Relaxed structures from a DFT study of C on Si's site at the 90° Shockley partial in Si (Fd-3m)

They can include metastable forms and reference structures, such as a clean host or a free molecule. Learned potentials proposed many of the starting structures, and made any amorphous part.

The defect in the dipole's cell (CSi575, charge -2), relaxed in r2SCAN:
576
Lattice="18.8602 -18.9094 0.0129 21.0645 18.9094 -0.0214 0 0 15.3992" pbc="T T T"
Si 19.636 -16.152 0.017
Si 21.825 -15.348 0.019
Si 15.056 -13.011 0.014
Si 21.733 -12.991 0.014
Si 17.277 -12.212 0.017
Si 23.919 -12.16 0.013
Si 10.542 -9.871 0.017
Si 17.247 -9.846 0.013
Si 23.891 -9.818 0.008
Si 19.472 -9.056 0.013
Si 19.502 -6.696 0.014
Si 26.11 -6.698 0.002
Si 8.258 -5.885 0.01
Si 15.058 -5.901 0.007
Si 21.728 -5.902 0.011
Si 28.322 -5.932 0.019
Si 15.165 -3.538 0.007
Si 21.838 -3.545 0.012
Si 3.667 -2.758 0.019
Si 17.433 -2.757 0.007
Si 24.073 -2.752 0.003
Si 17.747 -0.41 0.015
Si 1.072 0.394 0.027
Si 19.979 0.4 -0.005
Si 20.274 2.746 0.007
Si 34 2.671 -0.003
Si 7.345 2.795 0.002
Si 13.756 2.89 0.018
Si 22.518 3.547 0.006
Si 36.207 3.531 0
Si 15.966 3.605 0.009
Si 29.357 5.825 0.025
Si 16.019 5.944 0.01
Si 22.626 5.903 0.005
Si 31.6 6.638 -0.001
Si 18.233 6.708 0.004
Si 24.866 6.68 0.007
Si 24.896 9.046 0.004
Si 11.64 9.074 -0.011
Si 18.246 9.055 0.006
Si 20.455 9.847 0
Si 27.13 9.827 0.014
Si 13.824 9.889 -0.005
Si 13.785 12.245 0.014
Si 20.413 12.203 -0.004
Si 27.103 12.204 0.002
Si 16.006 12.939 -0.004
Si 22.623 12.994 -0.005
Si 22.519 15.353 -0.009
Si 3.342 -0.397 0.078
Si 7.632 0.43 0.072
Si 29.321 3.429 0.051
Si 13.36 0.606 0.264
Si 31.143 -0.706 0.582
Si 11.145 0.616 1.256
Si 33.325 -0.631 1.646
Si 11.72 -3.431 1.808
Si 10.587 2.869 1.759
Si 16.312 -16.154 1.938
Si 18.514 -15.35 1.942
Si 18.413 -12.993 1.938
Si 25.021 -12.959 1.924
Si 13.884 -12.264 1.937
Si 20.621 -12.199 1.937
Si 13.882 -9.871 1.93
Si 20.587 -9.843 1.934
Si 27.18 -9.818 1.909
Si 16.119 -9.068 1.94
Si 29.398 -9.093 1.927
Si 9.425 -9.046 1.944
Si 22.797 -9.04 1.935
Si 29.39 -6.774 1.93
Si 16.155 -6.693 1.943
Si 22.821 -6.689 1.934
Si 9.431 -6.643 1.932
Si 18.398 -5.908 1.94
Si 25.038 -5.906 1.927
Si 11.679 -5.83 1.871
Si 25.166 -3.556 1.908
Si 4.826 -3.536 1.948
Si 18.511 -3.546 1.943
Si 33.735 -2.917 1.932
Si 27.404 -2.792 1.924
Si 14.055 -2.706 1.912
Si 20.758 -2.75 1.934
Si 21.047 -0.401 1.914
Si 27.604 -0.436 1.877
Si 23.31 0.394 1.864
Si 37.687 0.393 1.906
Si 23.626 2.739 1.92
Si 4.074 2.76 1.934
Si 16.982 2.755 1.939
Si 32.724 3.364 1.918
Si 19.207 3.545 1.935
Si 25.913 3.489 1.914
Si 6.227 3.608 1.906
Si 12.723 3.731 1.922
Si 32.713 5.784 1.916
Si 19.306 5.899 1.93
Si 25.99 5.864 1.922
Si 12.738 6.041 1.929
Si 21.529 6.697 1.93
Si 8.341 6.768 1.863
Si 14.946 6.766 1.924
Si 28.264 9.023 1.94
Si 14.934 9.105 1.924
Si 21.557 9.056 1.928
Si 17.147 9.847 1.928
Si 23.781 9.845 1.927
Si 17.107 12.187 1.93
Si 23.751 12.21 1.924
Si 19.296 12.989 1.92
Si 25.975 13.006 1.927
Si 19.155 15.338 1.89
Si 21.354 16.138 1.902
Si 21.063 18.499 1.92
Si 31.585 -6.013 2.022
Si 31.557 -3.697 1.995
Si 7.052 -2.708 1.957
Si 14.543 -0.38 2.01
Si 4.474 0.413 2
Si 16.757 0.401 1.964
Si 30.388 2.597 2.011
Si 28.246 6.626 1.962
Si 6.79 -0.34 2.107
Si 29.82 0.271 2.269
Si 11.244 -0.345 3.464
Si 34.231 0.322 3.667
Si 9.473 3.682 3.695
Si 26.08 -9.069 3.841
Si 12.766 -9.039 3.847
Si 12.786 -6.64 3.825
Si 21.855 -3.549 3.846
Si 24.089 -2.76 3.836
Si 10.658 -2.651 3.755
Si 24.292 -0.407 3.821
Si 36.547 -0.424 3.78
Si 1.09 0.4 3.842
Si 26.507 0.365 3.772
Si 33.972 2.689 3.823
Si 13.699 2.782 3.828
Si 22.531 3.54 3.848
Si 36.197 3.522 3.833
Si 9.45 6.007 3.766
Si 24.879 6.681 3.846
Si 18.234 9.036 3.85
Si 24.911 9.056 3.847
Si 20.404 12.196 3.846
Si 27.143 12.247 3.849
Si 22.612 12.985 3.845
Si 22.491 15.34 3.831
Si 18.087 16.14 3.837
Si 19.639 -16.15 3.867
Si 21.826 -15.345 3.87
Si 15.052 -13.02 3.857
Si 21.727 -12.993 3.863
Si 17.276 -12.22 3.861
Si 23.92 -12.194 3.859
Si 10.542 -9.883 3.862
Si 17.25 -9.854 3.859
Si 23.88 -9.851 3.857
Si 19.475 -9.062 3.859
Si 19.508 -6.702 3.858
Si 26.081 -6.741 3.852
Si 28.297 -6.043 3.854
Si 15.043 -5.876 3.865
Si 21.732 -5.903 3.857
Si 8.318 -5.808 3.865
Si 28.323 -3.736 3.86
Si 34.799 -3.623 3.887
Si 15.127 -3.501 3.873
Si 8.306 -3.392 3.856
Si 3.634 -2.769 3.859
Si 17.417 -2.744 3.872
Si 3.325 -0.407 3.868
Si 17.733 -0.397 3.926
Si 13.443 0.422 3.9
Si 19.998 0.395 3.876
Si 20.285 2.744 3.858
Si 26.986 2.689 3.872
Si 7.298 2.892 3.857
Si 15.913 3.563 3.854
Si 29.358 5.796 3.906
Si 15.993 5.921 3.851
Si 22.635 5.902 3.85
Si 31.601 6.621 3.85
Si 18.214 6.687 3.852
Si 11.644 6.772 3.853
Si 11.633 9.093 3.86
Si 13.85 9.82 3.879
Si 20.442 9.839 3.85
Si 27.149 9.854 3.858
Si 13.83 12.14 3.915
Si 16.011 12.948 3.867
Si 30.46 -2.886 3.984
Si 29.323 3.388 3.963
Si 7.705 0.6 4.125
Si 29.903 -0.639 4.504
Si 9.912 0.605 5.124
Si 27.694 -0.615 5.516
Si 10.452 2.85 5.628
Si 11.71 -3.44 5.739
Si 33.403 -0.441 5.709
Si 37.682 0.389 5.7
Si 8.354 6.748 5.716
Si 21.089 18.506 5.74
Si 16.289 -16.161 5.785
Si 18.498 -15.361 5.792
Si 18.403 -13.002 5.79
Si 25.019 -12.945 5.797
Si 13.926 -12.218 5.783
Si 20.613 -12.209 5.789
Si 20.576 -9.852 5.787
Si 13.903 -9.842 5.771
Si 27.187 -9.828 5.762
Si 9.425 -9.057 5.789
Si 16.136 -9.055 5.782
Si 22.785 -9.057 5.782
Si 29.393 -9.066 5.797
Si 9.431 -6.655 5.785
Si 16.169 -6.689 5.779
Si 22.805 -6.71 5.784
Si 29.385 -6.743 5.805
Si 31.59 -6.002 5.847
Si 18.411 -5.908 5.783
Si 25.018 -5.939 5.778
Si 11.674 -5.838 5.763
Si 4.799 -3.553 5.781
Si 18.536 -3.552 5.782
Si 25.086 -3.603 5.781
Si 27.299 -2.896 5.771
Si 20.79 -2.753 5.782
Si 33.687 -2.803 5.789
Si 7.015 -2.712 5.771
Si 14.016 -2.699 5.82
Si 21.071 -0.406 5.793
Si 4.311 0.404 5.822
Si 16.597 0.415 5.847
Si 23.305 0.4 5.774
Si 23.611 2.747 5.781
Si 4.075 2.77 5.783
Si 16.966 2.759 5.787
Si 19.202 3.54 5.778
Si 25.879 3.521 5.78
Si 32.843 3.491 5.784
Si 6.234 3.628 5.801
Si 12.668 3.58 5.756
Si 12.706 5.927 5.764
Si 19.302 5.898 5.778
Si 25.978 5.885 5.78
Si 32.772 5.866 5.774
Si 28.234 6.642 5.807
Si 14.919 6.697 5.787
Si 21.528 6.691 5.775
Si 14.933 9.036 5.802
Si 28.261 9.032 5.786
Si 21.552 9.051 5.775
Si 17.143 9.811 5.779
Si 23.779 9.834 5.773
Si 17.114 12.151 5.776
Si 23.743 12.2 5.769
Si 19.297 12.985 5.772
Si 25.965 12.992 5.771
Si 19.198 15.341 5.767
Si 21.386 16.143 5.767
Si 31.562 -3.682 5.899
Si 6.523 -0.375 5.884
Si 14.278 -0.338 5.947
Si 30.621 2.657 5.887
Si 31.215 0.348 6.162
Si 9.818 -0.372 7.313
Si 26.78 0.324 7.543
Si 10.408 -2.683 7.596
Si 24.458 -0.413 7.644
Si 34.507 0.363 7.596
Si 9.469 3.675 7.588
Si 9.442 5.998 7.643
Si 19.633 -16.153 7.719
Si 21.823 -15.35 7.719
Si 15.06 -13.004 7.715
Si 21.731 -12.992 7.714
Si 17.281 -12.207 7.717
Si 23.918 -12.161 7.713
Si 10.543 -9.876 7.717
Si 17.25 -9.842 7.713
Si 23.89 -9.818 7.71
Si 12.774 -9.06 7.698
Si 19.476 -9.053 7.713
Si 26.099 -9.036 7.688
Si 12.806 -6.675 7.675
Si 19.507 -6.693 7.713
Si 26.117 -6.695 7.705
Si 8.257 -5.886 7.709
Si 15.058 -5.901 7.705
Si 21.735 -5.9 7.711
Si 28.332 -5.931 7.729
Si 28.38 -3.586 7.741
Si 34.79 -3.642 7.689
Si 8.182 -3.511 7.697
Si 15.168 -3.537 7.704
Si 21.86 -3.542 7.719
Si 3.658 -2.761 7.726
Si 17.437 -2.755 7.703
Si 24.104 -2.753 7.719
Si 17.748 -0.408 7.713
Si 36.714 -0.416 7.66
Si 1.068 0.392 7.73
Si 19.983 0.399 7.695
Si 20.275 2.746 7.706
Si 27.025 2.684 7.67
Si 34.003 2.696 7.714
Si 7.342 2.791 7.702
Si 13.755 2.892 7.719
Si 22.52 3.545 7.705
Si 36.213 3.541 7.705
Si 15.963 3.612 7.714
Si 29.362 5.807 7.728
Si 22.626 5.902 7.703
Si 16.015 5.953 7.721
Si 31.601 6.631 7.7
Si 11.648 6.74 7.685
Si 18.231 6.708 7.707
Si 24.867 6.678 7.705
Si 24.895 9.044 7.702
Si 11.639 9.063 7.694
Si 18.244 9.054 7.71
Si 13.843 9.83 7.73
Si 20.452 9.849 7.702
Si 27.13 9.824 7.71
Si 20.411 12.206 7.701
Si 27.102 12.201 7.699
Si 16.012 12.935 7.69
Si 22.621 12.994 7.698
Si 22.507 15.352 7.703
Si 18.084 16.129 7.693
Si 3.337 -0.4 7.781
Si 7.63 0.427 7.771
Si 29.332 3.403 7.758
Si 13.816 12.161 7.762
Si 30.593 -2.874 7.907
Si 13.359 0.607 7.964
Si 31.128 -0.627 8.354
Si 11.144 0.615 8.957
Si 33.33 -0.619 9.352
Si 11.72 -3.432 9.505
Si 10.587 2.869 9.461
Si 16.312 -16.153 9.643
Si 18.515 -15.349 9.645
Si 18.414 -12.992 9.639
Si 25.023 -12.957 9.624
Si 13.884 -12.263 9.638
Si 20.622 -12.199 9.638
Si 13.882 -9.87 9.63
Si 20.588 -9.842 9.635
Si 27.183 -9.815 9.609
Si 16.119 -9.068 9.639
Si 29.401 -9.089 9.63
Si 9.425 -9.046 9.642
Si 22.798 -9.039 9.637
Si 29.396 -6.769 9.642
Si 16.155 -6.692 9.641
Si 22.824 -6.687 9.635
Si 9.432 -6.643 9.63
Si 18.398 -5.907 9.637
Si 25.041 -5.904 9.631
Si 11.679 -5.83 9.569
Si 4.826 -3.536 9.649
Si 18.511 -3.546 9.639
Si 33.731 -2.91 9.635
Si 14.055 -2.706 9.608
Si 20.758 -2.749 9.63
Si 21.051 -0.401 9.614
Si 27.616 -0.433 9.595
Si 23.317 0.393 9.565
Si 37.69 0.394 9.618
Si 23.627 2.739 9.62
Si 4.075 2.761 9.634
Si 16.982 2.755 9.639
Si 32.722 3.366 9.637
Si 19.208 3.544 9.634
Si 25.914 3.489 9.616
Si 6.228 3.609 9.606
Si 12.723 3.731 9.625
Si 32.712 5.785 9.623
Si 19.306 5.899 9.631
Si 25.99 5.864 9.621
Si 12.739 6.041 9.635
Si 21.529 6.697 9.628
Si 8.342 6.771 9.564
Si 14.946 6.766 9.65
Si 28.264 9.023 9.636
Si 21.557 9.056 9.628
Si 17.147 9.848 9.635
Si 23.781 9.845 9.626
Si 17.104 12.189 9.632
Si 23.751 12.21 9.625
Si 19.294 12.989 9.628
Si 25.976 13.006 9.626
Si 19.152 15.338 9.643
Si 21.352 16.138 9.631
Si 21.064 18.5 9.629
Si 31.591 -6.005 9.731
Si 25.172 -3.554 9.655
Si 27.411 -2.788 9.7
Si 7.052 -2.708 9.657
Si 14.543 -0.38 9.708
Si 4.474 0.413 9.7
Si 16.757 0.401 9.662
Si 28.246 6.626 9.658
Si 14.935 9.105 9.673
Si 6.789 -0.34 9.807
Si 30.382 2.601 9.75
Si 31.564 -3.688 9.89
Si 29.819 0.275 10.056
Si 11.245 -0.345 11.164
Si 34.215 0.298 11.39
Si 9.475 3.689 11.396
Si 26.086 -9.063 11.543
Si 12.767 -9.036 11.546
Si 12.787 -6.639 11.524
Si 24.062 -2.757 11.55
Si 10.66 -2.651 11.453
Si 24.293 -0.405 11.527
Si 36.536 -0.422 11.488
Si 1.095 0.402 11.545
Si 26.513 0.366 11.484
Si 33.969 2.675 11.538
Si 13.699 2.78 11.529
Si 22.53 3.541 11.546
Si 36.192 3.517 11.537
Si 22.636 5.902 11.548
Si 9.454 6.016 11.468
Si 24.879 6.683 11.544
Si 24.912 9.057 11.546
Si 27.145 12.249 11.546
Si 22.613 12.985 11.547
Si 22.502 15.341 11.542
Si 19.643 -16.148 11.569
Si 21.83 -15.342 11.57
Si 15.049 -13.023 11.558
Si 21.73 -12.991 11.564
Si 17.274 -12.222 11.561
Si 23.923 -12.191 11.559
Si 10.542 -9.876 11.562
Si 17.248 -9.856 11.559
Si 23.885 -9.848 11.559
Si 19.472 -9.063 11.558
Si 19.504 -6.703 11.557
Si 26.08 -6.738 11.555
Si 28.295 -6.038 11.564
Si 15.043 -5.876 11.564
Si 21.727 -5.904 11.556
Si 8.319 -5.807 11.563
Si 28.408 -3.739 11.623
Si 21.835 -3.55 11.551
Si 34.703 -3.62 11.638
Si 15.125 -3.501 11.57
Si 8.309 -3.392 11.554
Si 3.643 -2.767 11.565
Si 17.413 -2.745 11.567
Si 3.33 -0.405 11.571
Si 17.732 -0.399 11.623
Si 13.443 0.421 11.6
Si 19.997 0.395 11.573
Si 20.286 2.744 11.556
Si 26.983 2.695 11.578
Si 7.301 2.896 11.557
Si 15.916 3.556 11.559
Si 29.353 5.819 11.611
Si 15.998 5.911 11.562
Si 31.6 6.63 11.552
Si 18.216 6.687 11.554
Si 11.647 6.782 11.556
Si 18.236 9.038 11.553
Si 11.637 9.105 11.565
Si 20.445 9.838 11.553
Si 13.833 9.883 11.615
Si 27.149 9.856 11.554
Si 20.404 12.193 11.55
Si 16 12.957 11.562
Si 18.019 16.138 11.578
Si 29.311 3.421 11.674
Si 13.797 12.229 11.672
Si 7.707 0.604 11.823
Si 30.604 -2.993 12.013
Si 29.927 -0.706 12.282
Si 9.914 0.606 12.824
Si 27.69 -0.634 13.228
Si 10.453 2.852 13.327
Si 11.711 -3.439 13.439
Si 33.329 -0.512 13.401
Si 37.683 0.39 13.398
Si 8.371 6.779 13.416
Si 21.09 18.508 13.439
Si 16.292 -16.161 13.484
Si 18.5 -15.36 13.491
Si 18.403 -13.002 13.489
Si 25.034 -12.927 13.497
Si 13.927 -12.215 13.483
Si 20.612 -12.21 13.489
Si 20.574 -9.854 13.487
Si 13.902 -9.839 13.471
Si 27.218 -9.786 13.462
Si 9.425 -9.051 13.489
Si 16.135 -9.055 13.482
Si 22.782 -9.06 13.481
Si 29.433 -9.001 13.496
Si 9.431 -6.651 13.485
Si 16.167 -6.689 13.479
Si 22.796 -6.714 13.483
Si 29.442 -6.656 13.505
Si 18.407 -5.909 13.482
Si 25.006 -5.945 13.478
Si 11.675 -5.836 13.463
Si 4.811 -3.552 13.48
Si 18.522 -3.552 13.481
Si 25.065 -3.612 13.479
Si 27.275 -2.912 13.47
Si 33.362 -2.929 13.507
Si 20.769 -2.752 13.48
Si 7.023 -2.71 13.47
Si 14.017 -2.7 13.519
Si 21.064 -0.405 13.491
Si 4.319 0.412 13.521
Si 16.598 0.408 13.546
Si 23.295 0.406 13.472
Si 16.97 2.749 13.486
Si 4.084 2.779 13.483
Si 23.606 2.751 13.481
Si 19.204 3.539 13.477
Si 25.872 3.529 13.48
Si 32.841 3.501 13.484
Si 6.244 3.642 13.5
Si 12.67 3.581 13.455
Si 12.708 5.929 13.463
Si 19.305 5.897 13.478
Si 25.975 5.891 13.48
Si 32.773 5.875 13.474
Si 14.917 6.704 13.486
Si 21.53 6.689 13.474
Si 28.227 6.66 13.508
Si 14.928 9.048 13.502
Si 21.557 9.049 13.474
Si 28.258 9.044 13.486
Si 17.14 9.818 13.478
Si 23.782 9.834 13.472
Si 17.104 12.16 13.474
Si 23.747 12.199 13.468
Si 19.291 12.985 13.472
Si 25.969 12.992 13.47
Si 19.188 15.341 13.465
Si 21.38 16.145 13.466
Si 31.582 -5.651 13.561
C 31.564 -3.678 13.603
Si 6.528 -0.373 13.583
Si 14.279 -0.34 13.646
Si 30.612 2.693 13.586
Si 31.2 0.396 13.874
Si 9.819 -0.371 15.012
Si 26.764 0.325 15.234
Si 34.709 -3.646 15.346
Si 30.721 -2.989 15.282
Si 10.411 -2.682 15.297
Si 24.443 -0.412 15.339
Si 36.701 -0.417 15.349
Si 34.482 0.324 15.265
Si 9.471 3.68 15.286
Si 9.445 6.005 15.341
Si 12.774 -9.057 15.398
Si 26.1 -9.034 15.386
Si 12.806 -6.674 15.376
Si 28.443 -3.595 15.38
Si 8.185 -3.51 15.398
Si 27.02 2.687 15.364
Si 11.65 6.748 15.38
Si 18.025 16.129 15.353
